Relaxed structures: I-4 ZnIn2Se4(100) on Pnma SrZrO3(010)

1 cell of ZnIn2Se4(100) on 2 of SrZrO3(010), with [010] along [100]; the film is strained by +2.1% and +0.1% in the plane and −1.1% along its normal. The learned potential PET-MAD placed the film on the substrate, for up to three pairs of terminations. DFT then relaxed up to 6 Å on each side of the interface, with the rest of the substrate held and the rest of the film rigid, and the same atoms of each slab alone.

The interface (16 In, 60 O, 32 Se, 20 Sr, 8 Zn and 20 Zr atoms), relaxed in r2SCAN+rVV10:
156
Lattice="0 5.8258 0 -11.5639 0 0 0 0 57.6" pbc="T T F"
O -7.375 1.306 6.75
O -1.593 1.306 6.75
O -7.079 4.22 6.745
O -1.298 4.22 6.745
Zr -5.85 0.023 7.022
Zr -0.068 0.023 7.022
Zr -8.607 2.938 7.022
Zr -2.825 2.938 7.022
O -10.214 1.535 7.245
O -4.432 1.535 7.245
O -10.022 4.449 7.247
O -4.24 4.449 7.247
Sr -8.735 0.134 8.866
Sr -2.953 0.134 8.866
Sr -11.502 3.045 8.864
Sr -5.721 3.045 8.864
O -8.262 2.832 8.976
O -2.48 2.832 8.976
O -6.191 5.742 8.976
O -0.409 5.742 8.976
O -10.339 1.672 10.702
O -4.557 1.672 10.702
O -9.898 4.585 10.704
O -4.116 4.585 10.704
Zr -8.68 2.901 11.034
Zr -2.898 2.901 11.034
Zr -11.559 5.813 11.034
Zr -5.777 5.813 11.034
O -7.446 1.238 11.333
O -1.664 1.238 11.333
O -7.009 4.151 11.333
O -1.227 4.151 11.333
O -11.143 0.107 13.071
O -5.361 0.107 13.071
Sr -5.818 2.735 13.071
Sr -0.036 2.735 13.071
O -9.093 3.02 13.071
O -3.312 3.02 13.071
Sr -8.637 5.648 13.071
Sr -2.855 5.648 13.071
O -7.446 1.238 14.809
O -1.664 1.238 14.809
O -7.009 4.151 14.809
O -1.227 4.151 14.809
Zr -5.782 0 15.122
Zr 0 0 15.122
Zr -8.673 2.913 15.122
Zr -2.891 2.913 15.122
O -10.336 1.675 15.434
O -4.555 1.675 15.434
O -9.9 4.588 15.434
O -4.118 4.588 15.434
Sr -8.709 0.178 17.172
Sr -2.927 0.178 17.172
O -8.252 2.806 17.172
O -2.47 2.806 17.172
Sr -11.528 3.091 17.172
Sr -5.746 3.091 17.172
O -6.202 5.718 17.172
O -0.42 5.718 17.172
O -10.336 1.675 18.91
O -4.555 1.675 18.91
O -9.9 4.588 18.91
O -4.118 4.588 18.91
Zr -5.782 0 19.223
Zr 0 0 19.223
Zr -8.673 2.913 19.223
Zr -2.891 2.913 19.223
O -7.446 1.238 19.536
O -1.664 1.238 19.536
O -7.009 4.151 19.536
O -1.227 4.151 19.536
O -11.152 0.115 21.287
O -5.373 0.105 21.253
Sr -5.807 2.738 21.252
Sr -0.019 2.726 21.255
O -9.076 3.024 21.295
O -3.298 3.026 21.251
Sr -8.65 5.648 21.264
Sr -2.859 5.649 21.253
O -1.155 4.084 23.044
O -7.498 1.19 23.068
O -1.703 1.192 23.067
O -6.954 4.112 23.076
Zr -5.764 0.027 23.325
Zr -2.889 2.939 23.32
Zr -11.548 0.017 23.397
Zr -8.686 2.943 23.393
O -4.611 1.749 23.509
O -4.042 4.662 23.541
O -10.386 1.736 23.699
O -9.826 4.662 23.671
Sr -2.875 0.245 25.2
Sr -5.757 3.133 25.171
Sr -8.495 0.245 25.255
O -2.633 2.761 25.348
Sr -0.194 3.134 25.266
O -8.187 2.766 25.384
O -0.494 5.613 25.359
O -6.005 5.732 25.358
Se -10.526 1.222 27.726
Se -7.389 4.226 27.715
In -8.995 2.747 29.04
Zn -11.39 0.228 29.653
In -6.532 5.405 29.762
Se -1.714 1.45 30.58
Se -4.441 4.165 30.703
Se -10.199 4.365 30.832
Se -7.569 1.526 31.004
Zn -5.917 2.866 32.22
In -0.221 2.866 32.215
In -3.08 5.785 32.229
Se -7.476 4.38 33.426
Se -10.255 1.228 33.553
Se -4.459 1.6 33.707
Se -1.71 4.248 33.826
In -8.864 2.866 35.046
In -5.99 5.782 35.026
Zn -0.179 5.764 35.029
Se -1.695 1.449 36.247
Se -4.472 4.156 36.375
Se -10.241 4.513 36.526
Se -7.492 1.335 36.645
Zn -5.961 2.851 37.849
In -0.208 2.869 37.845
In -3.082 5.779 37.865
Se -7.477 4.362 39.067
Se -10.254 1.243 39.194
Se -4.459 1.6 39.346
Se -1.71 4.248 39.465
In -8.864 2.866 40.685
In -5.99 5.782 40.665
Zn -0.179 5.764 40.668
Se -1.695 1.449 41.886
Se -4.472 4.156 42.013
Se -10.241 4.513 42.165
Se -7.492 1.335 42.284
Zn -5.961 2.851 43.487
In -0.208 2.869 43.484
In -3.082 5.779 43.504
Se -7.477 4.362 44.706
Se -10.254 1.243 44.833
Se -4.459 1.6 44.985
Se -1.71 4.248 45.104
In -8.853 2.854 46.323
In -5.995 5.769 46.304
Zn -0.157 5.782 46.297
Se -1.779 1.291 47.567
Se -4.411 4.24 47.666
Se -10.235 4.492 47.826
Se -7.48 1.352 47.943
In -0.708 3.229 48.789
Zn -5.551 2.524 48.878
In -3.213 5.802 49.472
Se -4.685 1.521 50.776
Se -1.569 4.359 50.825

The strained slab of I-4 ZnIn2Se4(100) alone (16 In, 32 Se and 8 Zn atoms), relaxed in r2SCAN+rVV10:
56
Lattice="0 5.8258 0 -11.5639 0 0 0 0 38.4" pbc="T T F"
Se -7.301 4.261 7.644
Se -10.432 1.284 7.686
In -8.962 2.838 8.973
Zn -11.275 0.286 9.596
In -6.479 5.423 9.673
Se -1.664 1.443 10.519
Se -4.426 4.171 10.636
Se -10.141 4.393 10.808
Se -7.536 1.526 10.903
Zn -5.893 2.852 12.149
In -0.188 2.872 12.142
In -3.044 5.79 12.159
Se -7.442 4.371 13.359
Se -10.228 1.232 13.489
Se -4.43 1.599 13.64
Se -1.681 4.246 13.759
In -8.835 2.865 14.979
In -5.961 5.781 14.959
Zn -0.151 5.762 14.962
Se -1.666 1.447 16.181
Se -4.443 4.154 16.308
Se -10.212 4.512 16.46
Se -7.463 1.333 16.578
Zn -5.933 2.849 17.782
In -0.179 2.868 17.778
In -3.054 5.777 17.798
Se -7.448 4.36 19
Se -10.225 1.241 19.127
Se -4.43 1.599 19.279
Se -1.681 4.246 19.398
In -8.835 2.865 20.618
In -5.961 5.781 20.598
Zn -0.151 5.762 20.601
Se -1.666 1.447 21.819
Se -4.443 4.154 21.947
Se -10.212 4.512 22.098
Se -7.463 1.333 22.217
Zn -5.933 2.849 23.421
In -0.179 2.868 23.417
In -3.054 5.777 23.437
Se -7.448 4.36 24.639
Se -10.225 1.241 24.766
Se -4.43 1.599 24.918
Se -1.681 4.246 25.037
In -5.966 5.768 26.237
Zn -0.128 5.78 26.23
In -8.824 2.852 26.256
Se -1.75 1.29 27.5
Se -4.383 4.239 27.599
Se -10.206 4.491 27.759
Se -7.451 1.35 27.877
In -0.679 3.227 28.722
Zn -5.522 2.522 28.811
In -3.184 5.8 29.405
Se -4.657 1.52 30.709
Se -1.541 4.357 30.758

The interface (16 In, 60 O, 32 Se, 20 Sr, 8 Zn and 20 Zr atoms), relaxed in r2SCAN+rVV10:
156
Lattice="0 5.8258 0 -11.5639 0 0 0 0 57.6" pbc="T T F"
O -8.291 2.736 6.856
O -2.51 2.736 6.856
O -6.162 5.648 6.855
O -0.38 5.648 6.855
Sr -8.557 0.238 7
Sr -2.775 0.238 7
Sr -5.893 3.154 7.004
Sr -0.111 3.154 7.004
O -10.401 1.737 8.602
O -4.619 1.737 8.602
O -9.834 4.651 8.601
O -4.052 4.651 8.601
Zr -11.55 0.02 8.856
Zr -5.768 0.02 8.856
Zr -8.685 2.931 8.856
Zr -2.903 2.931 8.856
O -7.506 1.171 9.157
O -1.724 1.171 9.157
O -6.948 4.085 9.158
O -1.166 4.085 9.158
O -11.15 0.118 10.952
O -5.368 0.118 10.952
Sr -5.803 2.729 10.967
Sr -0.021 2.729 10.967
O -9.085 3.032 10.953
O -3.304 3.032 10.953
Sr -8.65 5.641 10.966
Sr -2.868 5.641 10.966
O -7.446 1.238 12.678
O -1.664 1.238 12.678
O -7.009 4.151 12.678
O -1.227 4.151 12.678
Zr -5.782 0 12.991
Zr 0 0 12.991
Zr -8.673 2.913 12.991
Zr -2.891 2.913 12.991
O -10.336 1.675 13.304
O -4.555 1.675 13.304
O -9.9 4.588 13.304
O -4.118 4.588 13.304
Sr -8.709 0.178 15.041
Sr -2.927 0.178 15.041
O -8.252 2.806 15.041
O -2.47 2.806 15.041
Sr -11.528 3.091 15.041
Sr -5.746 3.091 15.041
O -6.202 5.718 15.041
O -0.42 5.718 15.041
O -10.336 1.675 16.779
O -4.555 1.675 16.779
O -9.9 4.588 16.779
O -4.118 4.588 16.779
Zr -5.782 0 17.092
Zr 0 0 17.092
Zr -8.673 2.913 17.092
Zr -2.891 2.913 17.092
O -7.446 1.238 17.405
O -1.664 1.238 17.405
O -7.009 4.151 17.405
O -1.227 4.151 17.405
O -11.143 0.107 19.143
O -5.361 0.107 19.143
Sr -5.818 2.735 19.143
Sr -0.036 2.735 19.143
O -9.093 3.02 19.143
O -3.312 3.02 19.143
Sr -8.637 5.648 19.143
Sr -2.855 5.648 19.143
O -1.629 1.268 20.771
O -7.046 4.179 20.777
O -7.431 1.262 20.969
O -1.254 4.187 20.987
Zr -11.552 0.016 21.174
Zr -2.902 2.85 21.19
Zr -8.682 2.927 21.169
Zr -5.778 5.775 21.188
O -4.559 1.626 21.478
O -10.32 1.709 21.458
O -4.144 4.526 21.517
O -9.917 4.616 21.496
O -0.344 0.244 23.237
O -2.482 2.659 23.226
O -8.3 3.054 23.244
O -6.224 5.574 23.245
Sr -8.729 0.124 23.333
Sr -5.744 2.937 23.317
Sr -11.521 3.013 23.313
Sr -2.905 5.792 23.328
O -4.352 1.401 24.749
O -10.152 1.564 25.041
O -4.329 4.317 25.02
O -1.45 4.353 25.024
O -10.106 4.47 24.984
Zr -0.041 0.089 25.193
O -7.235 1.466 25.242
Zr -2.882 2.82 25.197
Zr -8.607 3 25.196
Zr -5.843 5.795 25.203
O -1.508 1.399 25.741
O -7.214 4.371 25.718
Se -1.385 4.263 27.606
Se -4.527 1.559 27.687
In -2.941 0.022 28.9
Zn -5.405 2.55 29.613
In -0.623 3.272 29.799
Se -7.307 1.341 30.509
Se -10.026 4.456 30.632
Se -4.21 4.279 30.723
Se -1.599 1.227 30.918
Zn -11.487 5.759 32.148
In -5.797 5.753 32.129
In -8.659 2.84 32.152
Se -1.489 4.242 33.35
Se -4.274 1.568 33.478
Se -10.038 1.199 33.631
Se -7.289 4.378 33.75
In -0.005 2.843 34.95
Zn -5.758 2.862 34.953
In -2.879 5.759 34.969
Se -7.274 1.351 36.171
Se -10.051 4.47 36.298
Se -4.256 4.112 36.45
Se -1.507 1.465 36.569
In -8.661 2.846 37.789
Zn -11.54 5.774 37.772
In -5.787 5.756 37.769
Se -1.492 4.264 38.991
Se -4.269 1.557 39.118
Se -10.038 1.199 39.27
Se -7.289 4.378 39.388
In -0.005 2.843 40.588
Zn -5.758 2.862 40.592
In -2.879 5.759 40.608
Se -7.274 1.351 41.81
Se -10.051 4.47 41.937
Se -4.256 4.112 42.089
Se -1.507 1.465 42.208
In -8.661 2.846 43.428
Zn -11.54 5.774 43.411
In -5.787 5.756 43.408
Se -1.492 4.264 44.629
Se -4.269 1.557 44.757
Se -10.038 1.199 44.908
Se -7.289 4.378 45.027
Zn -5.736 2.844 46.221
In -0.01 2.856 46.227
In -2.868 5.772 46.246
Se -7.358 1.508 47.491
Se -9.99 4.385 47.589
Se -4.25 4.133 47.75
Se -1.495 1.448 47.867
In -6.287 5.397 48.712
Zn -11.13 0.276 48.802
In -8.792 2.824 49.396
Se -10.264 1.278 50.7
Se -7.149 4.267 50.749
